Relaxed surfaces of ZrGeTe (P4/nmm)

Miller indices refer to the conventional cell with roughly a = 3.9 Å, c = 8.6 Å. A slab's termination, or an adsorbate's site, needn't be the most stable one. Unless it was free, the lattice is the bulk crystal's, which may come from another functional.

A (001) slab (2 Ge, 2 Te and 2 Zr atoms), relaxed in RPBE:
6
Lattice="3.7636 0 0 0 3.7636 0 0 0 22.0164" pbc="T T F"
Te 2.823 2.823 7.451
Zr 0.941 0.941 8.817
Ge 2.823 0.941 11.008
Ge 0.941 2.823 11.008
Zr 2.823 2.823 13.2
Te 0.941 0.941 14.565

A (001) slab with H added as an adsorbate (8 Ge, 1 H, 8 Te and 8 Zr atoms), relaxed in RPBE with the first 16 atoms held:
25
Lattice="7.5271 0 0 0 7.5271 0 0 0 22.0164" pbc="T T F"
Te 2.823 2.823 6.201
Te 6.586 2.823 6.201
Te 2.823 6.586 6.201
Te 6.586 6.586 6.201
Zr 0.941 0.941 7.567
Zr 4.704 0.941 7.567
Zr 0.941 4.704 7.567
Zr 4.704 4.704 7.567
Ge 2.823 0.941 9.758
Ge 6.586 0.941 9.758
Ge 0.941 2.823 9.758
Ge 4.704 2.823 9.758
Ge 2.823 4.704 9.758
Ge 6.586 4.704 9.758
Ge 0.941 6.586 9.758
Ge 4.704 6.586 9.758
Zr 2.822 6.586 11.944
Zr 2.823 2.823 11.989
Zr 6.586 2.823 12.01
Zr 6.587 6.586 11.989
Te 0.957 0.925 13.324
Te 4.688 0.924 13.323
Te 0.957 4.72 13.324
Te 4.688 4.721 13.323
H 6.585 2.823 13.893

A (001) slab with H added as an adsorbate (8 Ge, 1 H, 8 Te and 8 Zr atoms), relaxed in RPBE with the first 16 atoms held:
25
Lattice="7.5271 0 0 0 7.5271 0 0 0 22.0164" pbc="T T F"
Te 2.823 2.823 6.201
Te 6.586 2.823 6.201
Te 2.823 6.586 6.201
Te 6.586 6.586 6.201
Zr 0.941 0.941 7.567
Zr 4.704 0.941 7.567
Zr 0.941 4.704 7.567
Zr 4.704 4.704 7.567
Ge 2.823 0.941 9.758
Ge 6.586 0.941 9.758
Ge 0.941 2.823 9.758
Ge 4.704 2.823 9.758
Ge 2.823 4.704 9.758
Ge 6.586 4.704 9.758
Ge 0.941 6.586 9.758
Ge 4.704 6.586 9.758
H 0.941 2.823 11.484
Zr 2.866 2.823 11.995
Zr 6.543 2.823 11.995
Zr 2.809 6.586 11.954
Zr 6.6 6.586 11.954
Te 0.941 0.919 13.398
Te 4.704 0.917 13.357
Te 0.941 4.726 13.398
Te 4.704 4.728 13.357

A (001) slab with OH added as an adsorbate (8 Ge, 1 H, 1 O, 8 Te and 8 Zr atoms), relaxed in RPBE with the first 16 atoms held:
26
Lattice="7.5271 0 0 0 7.5271 0 0 0 22.0164" pbc="T T F"
Te 2.823 2.823 6.201
Te 6.586 2.823 6.201
Te 2.823 6.586 6.201
Te 6.586 6.586 6.201
Zr 0.941 0.941 7.567
Zr 4.704 0.941 7.567
Zr 0.941 4.704 7.567
Zr 4.704 4.704 7.567
Ge 2.823 0.941 9.758
Ge 6.586 0.941 9.758
Ge 0.941 2.823 9.758
Ge 4.704 2.823 9.758
Ge 2.823 4.704 9.758
Ge 6.586 4.704 9.758
Ge 0.941 6.586 9.758
Ge 4.704 6.586 9.758
Zr 2.827 6.59 11.906
Zr 2.829 2.817 11.971
Zr 6.581 6.594 11.971
Zr 6.593 2.83 12.182
Te 1.023 0.858 13.294
Te 4.625 0.863 13.289
Te 1.021 4.785 13.277
Te 4.622 4.785 13.295
O 6.52 2.751 14.279
H 7.04 3.296 14.89
